Relaxed crystal structures

Ba3Sc2F12 (P4/mbm), relaxed in r2SCAN:
{"group": "P4/mbm", "cell": {"a": 9.49, "c": 5.575}, "sites": [["Ba", "2a", 0, 0, 0], ["Ba", "4h", 0.1792, 0.6792, 0.5], ["Sc", "4g", 0.3681, 0.8681, 0], ["F", "4f", 0, 0.5, 0.2177], ["F", "4g", 0.2124, 0.7124, 0], ["F", "16l", 0.0567, 0.2298, 0.2527]]}

Sc2CF2 (P-3m1), relaxed in r2SCAN:
{"group": "P-3m1", "cell": {"a": 3.291, "c": 6.693}, "sites": [["C", "1a", 0, 0, 0], ["Sc", "2d", "1/3", "2/3", 0.1884], ["F", "2d", "1/3", "2/3", 0.6471]]}

Sc2NF3 (R-3m), relaxed in r2SCAN:
{"group": "R-3m", "cell": {"a": 3.448, "c": 20.018}, "sites": [["N", "3a", 0, 0, 0], ["Sc", "6c", 0, 0, 0.3973], ["F", "3b", 0, 0, 0.5], ["F", "6c", 0, 0, 0.239]]}

ScOF (P-6m2), relaxed in r2SCAN:
{"group": "P-6m2", "cell": {"a": 3.493, "c": 4.073}, "sites": [["Sc", "1a", 0, 0, 0], ["F", "1b", 0, 0, 0.5], ["O", "1c", "1/3", "2/3", 0]]}

ScOF (Pca21), relaxed in r2SCAN:
{"group": "Pca2_1", "cell": {"a": 5.192, "b": 5.035, "c": 5.139}, "sites": [["Sc", "4a", 0.0244, 0.3044, 0.25], ["F", "4a", 0.3675, 0.0628, 0.1357], ["O", "4a", 0.244, 0.5359, -0.0043]]}

LiScF4 (I41/a), relaxed in r2SCAN:
{"group": "I4_1/a", "origin": 2, "cell": {"a": 4.971, "c": 10.049}, "sites": [["Li", "4a", 0, 0.25, 0.125], ["Sc", "4b", 0, 0.25, 0.625], ["F", "16f", 0.212, 0.4261, 0.4551]]}

ScOF (P21/m), relaxed in r2SCAN:
{"group": "P2_1/m", "cell": {"a": 5.389, "b": 3.399, "c": 3.91, "beta": 106.46}, "sites": [["Sc", "2e", 0.1921, 0.25, 0.322], ["O", "2e", 0.0508, 0.25, 0.765], ["F", "2e", 0.5623, 0.25, 0.735]]}

ScOF (R-3m), relaxed in r2SCAN:
{"group": "R-3m", "cell": {"a": 3.55, "c": 17.83}, "sites": [["Sc", "6c", 0, 0, 0.24], ["O", "6c", 0, 0, 0.122], ["F", "6c", 0, 0, 0.3706]]}

ScOF (Pmn21), relaxed in r2SCAN:
{"group": "Pmn2_1", "cell": {"a": 3.394, "b": 5.083, "c": 3.882}, "sites": [["Sc", "2a", 0, 0.198, 0], ["O", "2a", 0, 0.0403, 0.4953], ["F", "2a", 0, 0.5535, 0.6946]]}
